Relaxed point defects in Pd4Ge (P-1)

Each is one defect in a periodic cell, named by the atoms that it adds and removes. Nearby atoms may have rearranged, and its site needn't be the most stable one. Unless it was free, the lattice is the bulk crystal's, which may come from another functional.

One interstitial C atom (CGe10Pd40), relaxed in r2SCAN with the lattice free:
51
Lattice="6.244 2.2873 6.2109 1.7934 -7.1679 -6.6439 3.3821 6.871 -6.1162" pbc="T T T"
Pd 6.758 -0.079 -9.531
Pd 4.515 1.823 -9.5
Pd 4.166 -0.817 -8.433
Ge 7.828 1.902 -8.248
Pd 3.334 -3.585 -7.199
Pd 5.769 1.087 -7.174
Pd 7.028 -1.368 -7.053
Pd 4.215 3.4 -6.847
Pd 8.496 0.773 -6.122
Pd 3.347 0.931 -5.876
Pd 2.376 -6.229 -5.815
Pd 4.601 -1.509 -5.804
Pd 6.967 3.098 -5.727
Pd 5.624 5.484 -5.65
Ge 2.571 -2.084 -4.614
Ge 9.824 2.19 -4.615
Ge 4.826 2.544 -4.593
Pd 3.845 -4.272 -4.49
Pd 6.154 0.455 -4.543
Pd 8.213 5.063 -4.295
Pd 3.254 5.106 -4.174
Pd 8.612 -0.511 -3.535
Pd 5.804 -2.267 -3.409
Pd 3.709 -0.247 -3.323
Pd 7.853 2.363 -3.182
Pd 2.771 2.466 -3.181
Pd 5.764 4.351 -3.098
Pd 3.038 -2.885 -2.25
Ge 6.583 -0.239 -2.132
Pd 5.245 1.776 -2.105
Pd 7.494 6.393 -1.96
Ge 1.716 -0.633 -1.879
Ge 8.773 4.284 -1.835
Ge 3.692 4.284 -1.727
Pd 4.678 -1.159 -0.907
Pd 6.099 -3.526 -0.805
C 7.977 -2.556 -0.812
Pd 2.952 1.13 -0.657
Pd 8.098 1.082 -0.688
Pd 6.792 3.484 -0.661
Pd 9.202 8.104 -0.667
Pd 7.196 -1.312 0.479
Pd 4.261 3.315 0.5
Pd 5.597 0.955 0.554
Pd 8.001 5.558 0.63
Ge 3.522 0.337 1.693
Ge 5.989 4.67 1.722
Pd 7.389 2.539 1.867
Pd 6.656 0.011 2.958
Pd 4.655 2.111 3.038
Pd 6.592 3.823 4.097

One Pd vacancy (Ge12Pd47), relaxed in r2SCAN:
59
Lattice="-3.7648 -6.9265 -6.0197 3.4888 7.2169 -6.0129 5.7039 -9.4108 -0.0381" pbc="T T T"
Ge 4.133 -8.943 -10.43
Ge 1.128 -4.247 -10.376
Pd 2.5 -6.371 -10.116
Pd -0.363 -1.762 -10.092
Pd 1.912 -9.01 -9.095
Pd 5.084 -7.063 -9.111
Pd 1.36 0.349 -9.115
Pd -1.018 -4.344 -9.037
Pd 4.325 -4.332 -9.036
Pd 2.252 -2.322 -9.014
Pd 4.433 -9.644 -8.009
Pd 1.549 -4.905 -7.969
Pd 6.953 -4.898 -7.981
Pd 3.96 -0.145 -8.011
Ge 2.934 -7.028 -7.729
Ge 0.105 -2.351 -7.708
Ge 5.306 -2.3 -7.704
Ge 2.469 2.32 -7.745
Pd 3.784 -12.633 -6.688
Pd 0.913 -7.966 -6.659
Pd 6.176 -8.006 -6.687
Pd 5.714 1.455 -6.654
Pd 3.322 -3.313 -6.616
Pd 8.686 -3.11 -6.588
Pd 2.208 -10.362 -6.504
Pd -0.748 -5.668 -6.497
Pd 4.673 -5.675 -6.522
Pd 1.795 -0.969 -6.487
Pd 7.063 -0.895 -6.486
Pd 4.151 3.782 -6.524
Pd 1.322 -12.958 -5.565
Pd -1.612 -8.206 -5.55
Pd 3.644 -8.146 -5.564
Pd 6.109 -3.436 -5.585
Pd 3.198 1.261 -5.557
Pd 0.748 -3.462 -5.537
Pd 4.531 -1.118 -5.454
Pd -0.3 -10.606 -5.409
Pd 2.113 -5.825 -5.419
Pd -0.749 -1.103 -5.391
Pd 1.643 3.553 -5.395
Ge 2.967 -11.485 -4.351
Ge 0.064 -6.749 -4.388
Ge 2.532 -2.109 -4.36
Ge 5.364 -6.79 -4.303
Pd 1.407 -8.907 -4.09
Pd -1.546 -4.302 -4.132
Pd 3.883 -4.224 -4.065
Pd 0.985 0.513 -4.063
Pd 3.99 -9.496 -2.989
Pd 3.229 -6.812 -3.021
Pd 1.129 -4.777 -3.03
Pd 6.407 -4.823 -3.012
Pd 0.345 -2.088 -3.021
Pd 3.609 -0.09 -3.042
Pd 2.942 -2.692 -1.958
Pd 5.876 -7.515 -1.86
Ge 4.276 -4.862 -1.655
Ge 1.508 -0.242 -1.715

One interstitial B atom (BGe10Pd40), relaxed in r2SCAN with the lattice free:
51
Lattice="5.417 2.4242 6.8966 2.18 -7.4479 -8.0393 3.1345 6.0932 -6.5665" pbc="T T T"
Pd 4.919 -2.654 -12.473
Pd 6.798 -0.934 -11.245
Pd 4.588 0.907 -10.762
Pd 4.491 -1.721 -9.862
Ge 7.564 0.532 -9.376
Pd 3.522 -4.012 -8.619
Pd 6.965 -1.926 -8.589
Pd 5.386 0.361 -8.125
Pd 4.066 2.759 -7.813
Pd 2.666 -6.5 -7.286
B 4.205 -5.228 -7.159
Pd 4.68 -1.983 -6.886
Pd 7.875 0.022 -6.854
Pd 3.125 0.317 -6.462
Pd 6.538 2.395 -6.527
Ge 7.225 -2.419 -6.067
Pd 5.052 4.732 -6.072
Ge 2.448 -2.086 -5.702
Ge 9.049 1.953 -5.7
Pd 3.727 -4.274 -5.442
Ge 4.321 2.242 -5.324
Pd 5.588 0.102 -5.184
Pd 7.647 4.334 -4.871
Pd 5.545 -2.57 -4.251
Pd 8.023 -1.003 -4.239
Pd 7.424 1.766 -3.88
Pd 3.294 -0.72 -3.81
Pd 2.689 2.139 -3.456
Pd 5.257 3.648 -3.537
Pd 3.192 -3.383 -2.86
Pd 5.098 1.003 -2.52
Ge 6.333 -1.136 -2.419
Pd 7.036 5.385 -2.24
Ge 8.299 3.24 -2.078
Ge 1.614 -0.861 -2.002
Pd 5.66 -3.656 -1.658
Ge 3.619 3.621 -1.731
Pd 7.615 0.775 -1.307
Pd 4.163 -1.326 -1.183
Pd 6.087 3.088 -0.88
Pd 2.851 1.074 -0.789
Pd 7.929 7.46 -0.517
Pd 6.721 -1.665 0.043
Pd 5.385 0.724 0.401
Pd 3.894 3.084 0.811
Pd 7.242 5.142 0.769
Ge 3.363 0.315 1.777
Pd 6.306 2.849 2.113
Pd 6.216 0.134 3.023
Pd 3.978 2.013 3.447
Pd 5.783 3.702 4.727

One Ge vacancy (Ge11Pd48), relaxed in r2SCAN:
59
Lattice="-3.7648 -6.9265 -6.0197 3.4888 7.2169 -6.0129 5.7039 -9.4108 -0.0381" pbc="T T T"
Ge 3.993 -9 -10.408
Ge 1.141 -4.28 -10.403
Pd 2.504 -6.44 -10.104
Pd -0.366 -1.713 -10.079
Pd 1.839 -9.041 -9.092
Pd 5.109 -6.993 -9.063
Pd 4.367 -4.256 -9.062
Pd -0.979 -4.309 -9.025
Pd 2.209 -2.335 -9.001
Pd 1.326 0.313 -9.019
Pd 4.421 -9.534 -7.994
Pd 6.951 -5.05 -7.993
Pd 1.609 -4.932 -7.997
Pd 3.935 -0.088 -7.974
Ge 2.945 -7.086 -7.719
Ge 0.025 -2.309 -7.682
Ge 5.251 -2.234 -7.741
Pd 0.909 -7.998 -6.697
Pd 8.582 -3.3 -6.679
Pd 0.557 1.499 -6.666
Pd -0.635 -5.707 -6.553
Pd 4.661 -5.67 -6.56
Pd -1.938 -3.335 -6.557
Pd 3.316 -3.307 -6.622
Pd 5.723 1.442 -6.637
Pd 7.061 -0.951 -6.528
Pd 1.787 -0.937 -6.491
Pd 4.154 3.734 -6.537
Pd 2.247 -10.373 -6.45
Pd 1.216 -12.891 -5.569
Pd 0.774 -3.482 -5.559
Pd 6.035 -3.448 -5.611
Pd 3.176 1.304 -5.572
Pd -1.608 -8.183 -5.534
Pd 3.693 -8.151 -5.539
Pd 4.506 -1.091 -5.47
Pd -0.312 -10.555 -5.422
Pd -3.167 -5.873 -5.409
Pd 2.097 -5.877 -5.421
Pd -0.747 -1.126 -5.428
Pd 1.677 3.591 -5.387
Ge 5.369 -6.724 -4.36
Ge 2.526 -2.114 -4.376
Ge 3.033 -11.624 -4.342
Ge -0.015 -6.618 -4.296
Pd 1.349 -8.786 -4.12
Pd 3.867 -4.261 -4.07
Pd 0.962 0.512 -4.097
Pd -1.352 -4.38 -3.988
Pd 0.335 -2.136 -3.054
Pd 3.542 -0.092 -3.06
Pd 3.913 -9.587 -3.023
Pd 3.212 -6.839 -3.017
Pd 1.237 -4.769 -3.012
Pd 6.441 -4.795 -2.97
Pd 5.802 -7.423 -1.985
Pd 2.899 -2.684 -1.971
Ge 4.27 -4.803 -1.662
Ge 1.404 -0.186 -1.703

One interstitial H atom (Ge8HPd32), relaxed in r2SCAN with the lattice free:
41
Lattice="6.35 2.4352 -6.0501 6.6216 2.2154 6.0393 1.5546 -6.956 -6.108" pbc="T T T"
Pd 7.564 -2.364 -9.093
Pd 6.854 -4.899 -8.081
Ge 5.431 -2.413 -7.777
Ge 10.64 -2.409 -7.807
Pd 8.639 -3.362 -6.707
Pd 4.663 -5.731 -6.585
Pd 7.104 -1.012 -6.522
Pd 6.095 -3.514 -5.611
Pd 4.572 -1.17 -5.453
Pd 9.851 -1.22 -5.509
Pd 8.531 1.151 -5.539
Pd 2.158 -5.967 -5.41
Ge 7.875 -2.216 -4.413
Ge 13.002 -2.059 -4.431
Pd 3.86 -4.201 -4.125
Pd 11.551 0.387 -4.119
Pd 6.226 0.586 -4.133
Pd 6.439 -4.859 -3.111
Pd 10.892 -2.189 -3.108
Pd 5.745 -2.091 -3.083
Pd 8.772 -0.222 -3.05
Pd 3.65 -0.097 -3.036
Pd 8.091 2.543 -3.01
Pd 8.329 -2.934 -2.045
Pd 2.937 -2.673 -2.016
Pd 10.664 1.904 -1.992
Ge 1.525 -0.313 -1.707
Ge 6.631 -0.072 -1.742
Pd 10.007 -1.071 -0.676
Pd 12.387 3.595 -0.691
Pd 6.02 -3.475 -0.582
Pd 4.683 -1.101 -0.636
Pd 8.426 1.216 -0.53
H 8.63 -2.278 -0.376
Pd 7.406 -1.256 0.433
Pd 9.86 3.415 0.43
Pd 5.874 1.063 0.563
Ge 9.141 0.163 1.64
Ge 3.882 0.128 1.676
Pd 7.678 2.583 1.93
Pd 6.947 0.054 2.96

One interstitial N atom (Ge14NPd56), relaxed in r2SCAN with the lattice free:
71
Lattice="-1.8373 7.1819 -6.0151 -3.7993 -6.9074 -6.0709 -9.2455 2.2223 6.0433" pbc="T T T"
Ge -7.049 0.395 -10.426
Pd -6.004 2.395 -9.066
Pd -6.653 -0.196 -8.023
Pd -4.124 4.414 -7.982
Ge -5.258 -2.3 -7.712
Ge -8.17 2.35 -7.742
Pd -7.294 -3.257 -6.665
Pd -4.879 1.402 -6.661
Pd -8.856 -0.956 -6.559
Pd -10.19 1.409 -6.625
Pd -6.393 3.723 -6.557
Pd -2.469 6.12 -6.633
Pd -3.513 -0.948 -6.477
Pd -12.857 1.226 -5.732
Pd -4.535 -3.429 -5.573
Pd -7.395 1.242 -5.585
Pd -4.982 5.933 -5.581
Pd -8.884 3.565 -5.508
Pd -6.076 -1.119 -5.435
Pd -3.671 3.527 -5.41
N -10.766 3.95 -4.733
Ge -2.749 -2.122 -4.358
Ge -8.117 -2.036 -4.389
Ge -5.719 2.664 -4.363
Ge -11.164 2.125 -4.304
Pd -6.758 -4.194 -4.113
Pd -4.35 0.545 -4.082
Pd -7.159 5.148 -4.081
Pd -1.915 5.13 -4.056
Pd -9.497 0.375 -4.043
Pd -12.487 5.138 -4.033
Pd -9.521 -4.83 -3.063
Pd -10.313 -2.133 -3.051
Pd -4.893 -2.074 -3.051
Pd -6.96 -0.071 -2.988
Pd -1.762 -0.131 -2.993
Pd -12.322 -0.034 -3.007
Pd -13.263 2.573 -3.028
Pd -7.863 2.583 -3.033
Pd -2.576 2.575 -3.001
Pd -4.585 4.629 -3.008
Pd -9.857 4.686 -2.976
Pd -5.435 7.311 -3.036
Pd -13.036 -2.562 -1.998
Pd -7.653 -2.645 -2.037
Pd -5.277 2.075 -1.959
Pd -10.545 2.052 -1.942
Pd -8.079 6.649 -1.931
Ge -9.168 -0.113 -1.651
Ge -3.906 -0.063 -1.688
Ge -12.058 4.427 -1.662
Ge -6.74 4.526 -1.683
Pd -9.895 -3.445 -0.623
Pd -11.215 -1.051 -0.611
Pd -5.874 -1.074 -0.618
Pd -8.783 3.68 -0.622
Pd -2.149 1.274 -0.467
Pd -10.414 5.939 -0.532
Pd -7.459 1.256 -0.43
Pd -8.437 -1.224 0.445
Pd -11.313 3.463 0.535
Pd -6.049 3.479 0.504
Pd -12.452 -3.573 0.554
Pd -10.004 1.097 0.616
Pd -4.692 1.109 0.581
Pd -7.599 5.815 0.646
Ge -6.658 0.106 1.681
Ge -9.681 4.981 1.68
Pd -8.348 2.828 1.93
Pd -8.81 0.212 2.993
Ge -7.922 2.218 4.291

One interstitial Cl atom (ClGe14Pd56), relaxed in r2SCAN with the lattice free:
71
Lattice="-1.8155 7.309 -6.053 -3.6993 -7.0219 -6.1146 -9.1968 2.306 6.1554" pbc="T T T"
Ge -6.922 0.41 -10.463
Pd -5.935 2.454 -9.111
Pd -6.446 -0.142 -8.111
Ge -5.144 -2.308 -7.832
Ge -8.062 2.429 -7.802
Pd -3.372 -0.874 -6.76
Pd -7.138 -3.3 -6.682
Pd -8.705 -1.008 -6.693
Pd -10.02 1.382 -6.722
Pd -4.703 1.5 -6.724
Pd -2.421 6.12 -6.682
Pd -6.349 3.821 -6.604
Pd -4.376 -3.37 -5.679
Pd -12.584 1.248 -5.691
Pd -7.284 1.306 -5.684
Pd -5.93 -1.039 -5.587
Pd -3.632 3.742 -5.585
Pd -8.923 3.642 -5.531
Pd -4.974 6.145 -5.486
Ge -7.926 -2.093 -4.496
Ge -10.712 2.346 -4.456
Ge -5.573 2.741 -4.479
Ge -3.009 -1.578 -4.436
Pd -6.687 -4.322 -4.154
Pd -9.342 0.216 -4.229
Pd -7.152 5.229 -4.145
Pd -1.874 5.265 -4.116
Pd -4.318 0.54 -3.974
Pd -5.178 -2.246 -3.228
Pd -7.762 2.638 -3.166
Pd -10.163 -2.195 -3.117
Pd -12.17 -0.045 -3.112
Pd -6.849 -0.014 -3.075
Pd -12.936 2.637 -3.127
Pd -4.532 4.743 -3.06
Pd -2.523 2.741 -2.962
Pd -9.745 4.671 -3.028
Pd -5.397 7.439 -3.035
Pd -1.478 0.097 -2.928
Pd -12.326 5.666 -2.154
Pd -7.628 -2.715 -2.069
Pd -10.151 1.658 -2.093
Pd -2.893 -1.952 -2.003
Pd -5.287 2.249 -1.996
Pd -8.007 6.713 -1.967
Pd -12.773 -2.551 -1.914
Ge -8.832 -0.457 -1.715
Ge -6.744 4.554 -1.723
Ge -3.909 0.22 -1.572
Ge -11.387 3.647 -1.452
Pd -5.859 -1.078 -0.667
Pd -11.001 -0.884 -0.734
Pd -9.77 -3.572 -0.59
Pd -8.802 3.629 -0.626
Pd -7.46 1.247 -0.471
Pd -2.064 1.349 -0.407
Pd -10.237 6.012 -0.405
Pd -6.013 3.533 0.478
Pd -12.344 -3.662 0.638
Pd -8.41 -1.22 0.637
Pd -4.715 1.169 0.578
Pd -7.557 5.827 0.578
Pd -9.997 1.202 0.75
Pd -11.293 3.627 0.884
Cl -10.694 -2.05 1.513
Ge -6.596 0.096 1.676
Ge -9.53 5.059 1.8
Pd -8.227 2.899 1.975
Pd -8.654 0.276 3.081
Pd -5.716 2.074 3.056
Ge -7.903 2.255 4.405

One interstitial F atom (FGe14Pd56), relaxed in r2SCAN with the lattice free:
71
Lattice="-1.8191 7.2213 -6.0437 -3.8107 -6.9265 -6.0621 -9.2387 2.1954 6.0515" pbc="T T T"
Ge -7 0.351 -10.426
Pd -5.941 2.341 -9.056
Pd -6.596 -0.236 -8.042
Pd -4.221 4.521 -8.005
Ge -5.214 -2.34 -7.681
Ge -8.099 2.279 -7.723
Pd -7.258 -3.332 -6.69
Pd -10.132 1.362 -6.654
Pd -4.83 1.363 -6.627
Pd -8.802 -1.012 -6.512
Pd -3.453 -1.007 -6.516
Pd -6.401 3.706 -6.505
Pd -2.554 6.076 -6.484
Pd -7.364 1.192 -5.57
Pd -4.5 -3.489 -5.528
Pd -6.029 -1.164 -5.476
Pd -3.647 3.573 -5.469
Pd -5.03 5.918 -5.51
Pd -12.613 1.247 -5.371
Pd -8.89 3.498 -5.407
Ge -7.976 -2.207 -4.407
Ge -2.761 -2.104 -4.359
Ge -5.594 2.529 -4.359
Ge -10.894 2.554 -4.254
Pd -6.687 -4.339 -4.101
Pd -4.273 0.373 -4.081
Pd -9.561 0.472 -4.092
Pd -7.28 5.261 -4.127
Pd -1.814 5.046 -4.007
Pd -4.963 -2.184 -3.055
Pd -10.104 -2.064 -3.097
Pd -2.687 2.495 -3.091
Pd -9.349 -4.79 -3.036
Pd -7.02 -0.16 -3.03
Pd -12.217 -0.073 -2.984
Pd -1.665 -0.137 -2.976
Pd -13.103 2.6 -2.981
Pd -7.733 2.597 -3.036
Pd -9.895 4.548 -3.008
Pd -4.643 4.545 -3.011
Pd -5.377 7.26 -3.013
Pd -7.556 -2.779 -1.961
Pd -13.271 -2.505 -2.009
Pd -5.191 1.888 -1.939
Pd -10.46 1.964 -1.915
Pd -8.027 6.637 -1.933
Ge -11.359 -3.888 -1.843
Ge -9.143 -0.172 -1.654
Ge -3.823 -0.243 -1.682
Ge -12.085 4.578 -1.671
Ge -6.736 4.562 -1.697
F -9.722 8.409 -1.527
Pd -5.872 -1.081 -0.656
Pd -11.179 -1.19 -0.635
Pd -8.754 3.641 -0.633
Pd -7.447 1.244 -0.477
Pd -10.324 5.936 -0.509
Pd -2.194 1.202 -0.445
Pd -9.663 -3.467 -0.291
Pd -12.394 -3.676 0.538
Pd -8.343 -1.259 0.504
Pd -11.301 3.427 0.473
Pd -6.004 3.43 0.452
Pd -9.99 1.021 0.602
Pd -7.557 5.761 0.645
Pd -4.725 1.024 0.651
Ge -9.671 4.934 1.643
Ge -6.796 0.255 1.777
Pd -8.303 2.767 1.93
Pd -10.7 -2.052 1.963
Pd -9.047 -0.089 2.927

One interstitial O atom (Ge14OPd56), relaxed in r2SCAN with the lattice free:
71
Lattice="-1.8282 7.1964 -6.0234 -3.7961 -6.9236 -6.0772 -9.2305 2.2203 6.0534" pbc="T T T"
Ge -7.019 0.388 -10.431
Pd -6.007 2.39 -9.072
Pd -6.623 -0.209 -8.021
Pd -4.083 4.408 -7.958
Ge -5.247 -2.314 -7.709
Ge -8.165 2.394 -7.747
Pd -7.281 -3.264 -6.672
Pd -4.839 1.414 -6.679
Pd -8.843 -0.964 -6.583
Pd -10.172 1.41 -6.624
Pd -6.356 3.745 -6.567
Pd -2.46 6.148 -6.636
Pd -3.502 -0.957 -6.48
Pd -12.852 1.215 -5.756
Pd -4.516 -3.438 -5.566
Pd -7.363 1.232 -5.613
Pd -8.818 3.585 -5.581
Pd -4.968 5.956 -5.584
Pd -6.06 -1.131 -5.427
Pd -3.665 3.533 -5.396
O -10.772 3.738 -4.666
Ge -8.118 -2.038 -4.411
Ge -5.717 2.668 -4.373
Ge -2.75 -2.111 -4.34
Ge -11.17 1.986 -4.276
Pd -6.763 -4.173 -4.103
Pd -9.436 0.335 -4.05
Pd -4.341 0.553 -4.09
Pd -1.907 5.135 -4.056
Pd -7.147 5.163 -4.09
Pd -10.322 -2.16 -3.061
Pd -7.866 2.604 -3.065
Pd -4.876 -2.072 -3.038
Pd -12.305 -0.056 -2.994
Pd -1.771 -0.134 -2.989
Pd -6.914 -0.042 -2.988
Pd -13.238 2.57 -3.026
Pd -2.572 2.578 -3.001
Pd -4.577 4.647 -3.01
Pd -5.398 7.348 -3.038
Pd -9.789 4.735 -2.948
Pd -13.024 -2.576 -1.986
Pd -7.686 -2.592 -2.04
Pd -5.268 2.098 -1.967
Pd -10.505 2.02 -1.932
Pd -8.055 6.669 -1.935
Ge -9.123 -0.151 -1.653
Ge -3.907 -0.038 -1.681
Ge -11.997 4.411 -1.713
Ge -6.739 4.534 -1.692
Pd -9.922 -3.492 -0.668
Pd -11.18 -1.064 -0.619
Pd -5.867 -1.071 -0.614
Pd -8.769 3.68 -0.609
Pd -10.409 5.945 -0.527
Pd -7.447 1.274 -0.447
Pd -2.143 1.285 -0.45
Pd -8.425 -1.207 0.46
Pd -11.298 3.463 0.528
Pd -6.046 3.49 0.498
Pd -12.423 -3.586 0.568
Pd -9.992 1.088 0.627
Pd -4.688 1.119 0.579
Pd -7.587 5.832 0.647
Ge -6.659 0.098 1.677
Ge -9.666 4.98 1.684
Pd -8.348 2.825 1.935
Pd -10.681 -1.985 1.961
Pd -8.813 0.202 3.002
Pd -5.714 2.067 2.988
Ge -7.918 2.217 4.281

One interstitial P atom (Ge14PPd56), relaxed in r2SCAN with the lattice free:
71
Lattice="-1.9078 7.2364 -5.9793 -3.8261 -6.955 -6.0656 -9.3026 2.2876 5.9738" pbc="T T T"
Ge -7.062 0.347 -10.399
Pd -6.213 2.39 -9.038
Pd -6.689 -0.279 -8.057
Ge -5.332 -2.401 -7.77
Ge -8.359 2.466 -7.744
Pd -7.384 -3.273 -6.714
Pd -3.626 -0.918 -6.681
Pd -4.997 1.403 -6.678
Pd -8.991 -0.994 -6.633
Pd -10.287 1.406 -6.647
Pd -2.467 6.226 -6.625
Pd -6.559 3.717 -6.507
Pd -12.871 1.273 -5.789
Pd -7.574 1.237 -5.654
Pd -3.702 3.623 -5.629
Pd -4.625 -3.371 -5.546
Pd -6.204 -1.089 -5.498
Pd -5.084 6.052 -5.498
Pd -9.113 3.591 -5.448
Ge -2.927 -1.854 -4.528
Ge -5.709 2.516 -4.48
Ge -8.238 -1.967 -4.389
Ge -11.063 2.395 -4.414
Pd -6.972 -4.152 -4.128
Pd -9.642 0.304 -4.073
Pd -7.221 5.049 -4.117
Pd -1.901 5.089 -4.097
Pd -4.338 0.327 -4.031
Pd -13.383 2.609 -3.302
Pd -5.344 -2.213 -3.136
Pd -12.386 0.009 -3.115
Pd -7.951 2.552 -3.116
Pd -4.614 4.651 -3.103
Pd -10.41 -2.163 -2.951
Pd -7.06 -0.048 -3.015
Pd -1.627 0.033 -2.977
Pd -2.692 2.588 -3.05
Pd -10.03 4.603 -3.041
Pd -5.44 7.401 -3.05
Pd -2.94 -2.222 -2.097
Pd -5.362 2.117 -2.065
Pd -7.837 -2.615 -1.968
Pd -13.176 -2.423 -2.014
Pd -10.533 1.939 -2.029
Pd -7.98 6.559 -1.964
Ge -12.096 3.935 -1.764
P -12.084 6.514 -1.808
Ge -6.743 4.388 -1.725
Ge -9.183 -0.207 -1.617
Ge -3.884 0.112 -1.626
Pd -5.895 -1.078 -0.668
Pd -8.822 3.61 -0.683
Pd -11.3 -0.976 -0.569
Pd -10.282 5.946 -0.555
Pd -7.466 1.252 -0.439
Pd -2.124 1.343 -0.378
Pd -9.907 -3.377 -0.318
Pd -12.521 -3.436 0.486
Pd -4.722 1.16 0.522
Pd -11.412 3.511 0.5
Pd -6.065 3.497 0.535
Pd -8.48 -1.198 0.557
Pd -10.015 1.145 0.636
Pd -7.673 5.758 0.645
Ge -6.519 -0.03 1.621
Ge -9.784 5.007 1.686
Pd -8.369 2.964 1.917
Pd -10.827 -1.746 2.158
Pd -8.55 0.407 2.991
Pd -5.792 2.035 3.027
Ge -7.852 2.517 4.344
